Relaxed structures: amorphous Sn55Ga25Zn20 oxide

A learned potential made each cell by melting and quenching, and DFT then relaxed it at 0 K.

A cell of the glass, with its volume free (Ga10O64Sn21Zn7), relaxed in r2SCAN+rVV10:
102
Lattice="10.8002 0 0 0 10.8002 0 0 0 10.8002" pbc="T T T"
O 3.141 2.362 0.14
O 5.087 4.603 0.275
Sn 4.487 6.537 0.262
O 10.745 6.468 0.491
O 5.384 8.389 0.512
O 0.662 1.036 0.567
Ga 1.424 2.891 0.627
O 8.342 7.853 0.568
O 7.39 10.684 0.595
O 10.014 3.535 0.699
O 3.036 7.771 0.819
Sn 3.817 9.705 0.798
O 7.599 5.069 1.121
O 6.695 2.58 1.151
Sn 1.165 7.937 1.526
Sn 8.64 2.344 1.599
Sn 9.624 5.258 1.693
Zn 3.891 1.667 1.766
O 2.126 9.773 1.908
O 1.446 3.973 2.146
Sn 5.813 4.319 2.165
O 10.479 9.093 2.218
O 4.658 10.777 2.236
O 4.81 6.125 2.298
Zn 6.525 0.115 2.353
Sn 0.605 0.138 2.482
O 9.587 1.013 2.61
Zn 8.747 8.179 2.617
O 4.351 3.156 2.883
O 9.17 3.831 3.12
O 9.832 6.584 3.097
O 2.223 1.345 3.208
O 1.995 7.052 3.15
O 7.752 9.72 3.42
O 7.243 1.518 3.492
Ga 3.739 6.702 3.725
Sn 2.475 3.531 3.781
O 7.226 7.283 3.807
O 6.613 4.436 4.052
Zn 0.523 6.965 4.312
O 10.691 10.667 4.394
Sn 8.726 0.402 4.584
O 4.753 8.079 4.59
O 3.399 5.143 4.673
Ga 6.551 8.859 4.673
Ga 6.93 2.757 4.802
Ga 2.844 0.697 4.895
O 0.761 2.879 4.9
Sn 9.886 3.887 5.055
O 2.222 9.449 5.055
O 4.486 0.01 5.31
Sn 6.979 6.047 5.288
O 8.672 2.322 5.467
O 3.148 2.607 5.48
O 0.393 5.405 5.458
O 10.533 7.955 5.769
O 7.016 10.441 5.769
Ga 3.793 9.037 5.921
O 8.644 5.26 6.026
Sn 0.527 9.79 6.114
O 5.802 2.625 6.164
Zn 4.361 4.09 6.228
O 1.651 0.707 6.386
O 6.956 7.903 6.397
O 9.446 10.494 6.517
Ga 5.573 0.835 6.67
O 5.624 5.611 6.679
Sn 1.488 2.595 6.891
Sn 10.196 6.335 6.957
O 3.53 7.506 7.122
O 10.594 3.729 7.35
O 4.84 9.543 7.512
Sn 8.044 9.707 7.667
O 2.862 3.861 7.838
Sn 5.48 7.436 7.782
O 4.084 1.391 7.856
O 1.063 9.399 7.994
O 6.966 0.602 8.117
O 9.04 7.443 8.157
O 0.784 6.429 8.38
Zn 2.207 7.923 8.585
O 0.449 1.594 8.659
Ga 4.042 10.645 8.763
Ga 1.977 5.118 8.91
O 6.827 8.732 8.923
O 6.032 3.007 9.221
O 8.698 4.731 9.181
Zn 4.028 2.779 9.275
Sn 9.999 3.186 9.273
O 9.389 9.839 9.334
O 3.193 6.325 9.525
O 5.931 6.361 9.454
Sn 0.578 10.608 9.608
O 1.008 3.942 9.918
O 2.722 10.006 9.852
Sn 6.764 1.271 10.003
Sn 6.892 4.654 9.975
Sn 9.775 7.813 9.961
O 8.669 1.929 10.208
O 5.031 0.221 10.291
O 0.667 8.731 10.466
Ga 7.032 8.984 10.743

A cell of the glass, with its volume free (Ga10O65Sn21Zn8), relaxed in r2SCAN+rVV10:
104
Lattice="11.0161 0 0 0 11.0161 0 0 0 11.0161" pbc="T T T"
Sn 9.839 1.978 0.271
Sn 7.642 7.271 0.332
O 0.805 8.446 0.255
Sn 4.264 7.492 0.4
Zn 8.834 9.959 0.412
Ga 1.066 10.219 0.419
Ga 3.377 1.495 0.54
O 5.113 0.578 0.556
O 10.396 0.07 0.689
Zn 7.543 4.31 0.667
O 0.214 5.51 0.651
O 6.066 8.407 1.012
O 9.239 8.134 1.207
O 0.304 2.611 1.472
O 8.584 2.939 1.517
Ga 10.928 7.238 1.504
Zn 3.361 4.106 1.634
O 6.999 5.889 1.631
O 3.725 9.099 1.754
O 7.524 10.663 1.787
Sn 5.508 10.079 1.862
O 4.201 6.1 2.104
O 3.475 2.143 2.232
O 1.455 10.647 2.18
Ga 0.164 4.322 2.267
Zn 0.169 0.962 2.643
O 1.433 7.557 2.715
O 1.941 4.63 2.802
O 10.236 5.908 2.792
Sn 5.917 5.8 3.349
Zn 8.123 3.302 3.369
Sn 2.243 9.314 3.358
O 6.297 3.914 3.515
Sn 2.641 6.265 3.752
O 5.868 10.249 3.793
Sn 7.851 10.938 3.777
Ga 2.939 1.616 3.926
O 6.402 7.605 3.937
O 9.858 0.276 3.953
O 1.148 1.86 4.079
O 10.046 3.714 4.051
O 3.315 10.812 4.247
O 7.436 1.727 4.277
O 3.436 8.125 4.484
O 4.249 5.52 4.732
Sn 10.064 5.857 4.76
O 9.591 7.806 4.821
O 0.938 9.269 5.012
Zn 5.815 2.153 5.113
O 3.937 2.601 5.051
O 1.168 5.863 5.149
O 7.984 5.66 5.157
Sn 10.621 2.138 5.291
Sn 4.637 9.666 5.401
O 8.194 9.773 5.353
Ga 10.136 9.787 5.444
Sn 7.656 7.742 5.469
Ga 4.193 4.159 5.977
O 5.433 0.367 6.128
O 10.925 0.402 6.342
O 9.039 2.547 6.418
Zn 8.159 4.33 6.537
O 5.907 8.43 6.501
O 5.853 3.652 6.643
O 10.138 5.293 6.738
O 0.796 2.873 6.806
Sn 1.449 8.689 6.876
Sn 1.076 5.003 7.026
O 3.355 9.436 6.965
O 10.418 8.89 7.135
O 2.971 4.42 7.323
O 7.962 7.412 7.532
Ga 6.272 0.356 7.709
O 1.777 6.939 7.718
O 8.052 0.228 7.754
Sn 1.094 1.038 7.843
O 3.035 1.146 8.16
Sn 8.947 1.884 8.34
O 7.897 3.682 8.356
Ga 9.432 8.131 8.458
Sn 6.384 8.285 8.504
O 1.385 9.989 8.488
Sn 5.988 3.618 8.712
O 5.479 10.053 8.836
O 5.716 1.639 8.935
Sn 3.391 10.307 8.91
O 4.837 5.125 8.975
O 1.041 4.639 9.052
O 10.638 1.124 9.15
O 10.605 7.05 9.301
Sn 3.01 4.645 9.453
Zn 1.602 7.511 9.726
O 8.135 8.776 9.773
O 9.808 3.331 9.856
O 3.413 8.578 9.908
Sn 10.287 5.224 9.961
O 5.927 7.098 10.01
O 8.21 1.097 10.352
O 8.392 5.657 10.424
O 2.439 0.201 10.657
Ga 6.462 1.527 10.715
O 2.853 6.187 10.726
O 6.176 3.338 10.78
O 3.227 3.235 10.855

A cell of the glass, with its volume free (Ga10O62Sn20Zn7), relaxed in r2SCAN+rVV10:
99
Lattice="10.6465 0 0 0 10.6465 0 0 0 10.6465" pbc="T T T"
O 6.395 10.602 0.043
O 0.688 1.054 0.065
O 4.08 5.406 0.106
O 1.259 6.916 0.196
O 6.842 4.657 0.3
Sn 2.146 5.044 0.328
O 9.482 8.456 0.702
Sn 5.133 3.805 0.891
O 8.898 5.796 0.956
O 8.942 2.575 1.091
O 6.46 7.588 1.071
Sn 0.877 8.802 1.135
O 3.191 3.092 1.217
O 8.549 0.216 1.467
Sn 4.458 8.224 1.538
Sn 7.531 9.212 1.576
Ga 7.21 5.975 1.714
Sn 10.272 1.182 1.794
O 2.743 9.267 1.895
O 6.113 2.35 1.989
O 1.855 5.034 2.346
O 5.711 5.18 2.416
O 5.66 9.625 2.47
O 0.292 7.433 2.581
O 0.524 10.216 2.593
O 0.716 2.496 2.724
Zn 7.784 2.787 2.806
Zn 5.26 0.871 2.937
O 3.721 6.919 2.887
Sn 2.539 3.174 3.106
O 3.338 1.255 3.217
O 8.326 9.107 3.536
O 9.121 4.034 3.554
Sn 1.757 6.609 3.644
O 7.947 6.552 3.557
O 9.134 1.419 3.716
Ga 9.494 7.687 3.696
Sn 2.271 10.312 3.779
Ga 4.905 5.645 4.007
O 4.082 3.891 4.135
Sn 10.461 2.7 4.601
O 1.919 8.493 4.568
O 1.396 3.995 4.661
Zn 7.991 0.241 4.763
O 6.078 1.314 4.788
O 6.404 4.528 4.867
O 1.225 1.024 5.032
Sn 8.298 5.064 5.023
Zn 6.956 7.82 5.035
O 10.494 6.849 5.076
O 3.951 9.86 5.096
O 5.203 7.097 5.154
O 2.788 6.156 5.288
Sn 5.215 3.053 5.665
Sn 3.521 8.022 5.888
O 6.891 9.545 5.851
Ga 5.301 0.062 6.148
O 9.319 3.551 6.084
Ga 2.319 4.591 6.269
O 8.17 6.596 6.295
O 4.047 1.523 6.469
O 8.553 0.82 6.624
Ga 2.23 1.387 6.571
O 4.052 4.288 6.841
O 1.478 2.994 6.953
Sn 0.112 7.398 7.078
O 6.463 3.147 7.197
O 0.959 5.497 7.322
O 9.919 9.25 7.321
O 2.016 8.02 7.394
Sn 8.278 2.541 7.594
O 4.427 8.786 7.567
Sn 7.879 9.796 7.683
O 1.759 0.144 7.825
O 6.12 0.322 7.892
Ga 7.851 6.371 8.137
Sn 0.433 3.909 8.438
O 8.831 4.471 8.438
O 10.139 2.123 8.477
Zn 5.19 4.171 8.471
O 6.141 5.826 8.511
O 7.244 8.156 8.562
O 9.641 6.888 8.719
Sn 0.057 0.16 8.89
Sn 2.904 9.293 8.854
Zn 5.423 7.529 8.981
O 8.8 10.575 9.36
Ga 5.31 0.896 9.468
O 7.621 2.467 9.519
O 2.168 3.653 9.473
O 3.575 0.334 9.759
O 4.917 2.702 9.792
O 1.095 9.258 9.812
O 4.067 8.215 10.204
Zn 2.572 1.908 10.327
O 0.029 4.659 10.306
Sn 8.66 4.068 10.457
Ga 10.029 6.778 10.528
Ga 7.878 1.049 10.605

A cell of the glass, with its volume free (Ga10O65Sn21Zn8), relaxed in r2SCAN+rVV10:
104
Lattice="11.0112 0 0 0 11.0112 0 0 0 11.0112" pbc="T T T"
O 0.153 5.125 0.344
O 6.305 0.98 0.419
Sn 6.894 3.026 0.434
Zn 4.013 7.767 0.491
O 9.166 0.567 0.613
Ga 9.401 5.626 0.83
O 2.175 7.428 0.912
O 4.063 2.265 0.988
O 7.58 9.167 1.126
O 1.482 10.561 1.119
Sn 3.26 0.467 1.322
Zn 2.66 3.507 1.29
O 4.173 9.722 1.33
O 10.548 8.92 1.402
Sn 10.615 0.067 1.807
Sn 7.523 0.159 1.8
Zn 1.272 5.905 1.761
O 8.134 6.721 1.822
O 6.127 4.261 1.863
Ga 6.378 6.093 1.886
O 5.087 7.367 2.048
O 7.65 2.213 2.232
Ga 8.946 8.438 2.205
Sn 1.439 8.762 2.204
O 0.41 1.758 2.65
O 9.838 5.112 2.729
O 1.946 4.35 2.756
Zn 0.039 3.643 3.073
Sn 4.897 9.034 3.108
O 8.978 10.385 3.063
O 6.163 10.575 3.179
O 2.991 0.751 3.298
O 0.923 7.124 3.312
O 0.54 10.168 3.511
Sn 6.703 3.285 3.661
O 2.97 8.816 3.712
O 6.63 5.842 3.83
O 9.206 7.939 3.999
Ga 1.184 0.905 4.216
O 4.834 3.185 4.21
Sn 8.708 5.962 4.279
Zn 3.001 4.383 4.494
Ga 4.05 1.575 4.61
O 3.891 6.131 4.587
O 8.199 4.006 4.748
O 7.382 1.629 4.847
Sn 9.981 9.7 4.901
O 10.346 0.725 5.039
O 10.835 3.317 5.022
Sn 2.046 7.322 4.951
O 5.479 8.561 5.013
Zn 6.778 10.807 5.127
O 2.492 2.568 5.152
O 4.924 0.293 5.514
Sn 9.157 2.285 5.45
Sn 5.56 6.596 5.516
O 1.712 5.522 5.74
O 0.648 8.732 5.747
O 1.869 0.287 5.906
O 9.827 5.79 5.987
O 7.45 6.607 6.046
Zn 4.087 9.695 6.026
O 8.23 9.806 5.968
Ga 0.22 4.642 6.273
O 3.135 7.972 6.52
Sn 2.091 1.996 7.067
O 9.148 2.381 7.428
Sn 1.289 9.914 7.37
O 10.353 10.433 7.377
O 0.899 3.527 7.6
Sn 8.684 6.363 7.643
Ga 8.752 9.352 7.731
O 3.331 10.272 7.709
O 4.727 6.104 7.831
O 9.947 7.887 7.81
O 3.653 2.77 7.888
Sn 2.964 7.145 8.34
O 1.125 0.826 8.445
O 7.425 4.938 8.367
O 7.487 7.983 8.403
Sn 10.109 1.068 8.622
O 9.999 5.047 8.613
O 1.458 8.557 8.811
O 5.354 0.918 8.869
O 8.553 10.779 9.009
O 1.542 6.005 9.067
Ga 8.74 3.711 9.174
Ga 5.836 5.395 9.199
Sn 4.401 10.165 9.347
Zn 10.979 7.434 9.474
Sn 0.695 4.229 9.567
O 4.07 8.187 9.647
Ga 6.99 0.539 9.679
O 7.644 2.299 9.687
Sn 4.036 2.339 9.766
O 10.359 2.669 9.823
O 6.263 9.733 9.938
O 5.372 3.832 10.158
O 3.23 0.463 10.303
O 2.334 3.405 10.405
Sn 7.429 8.085 10.412
O 9.29 7.149 10.529
O 6.161 6.521 10.733
O 8.333 4.374 11.002
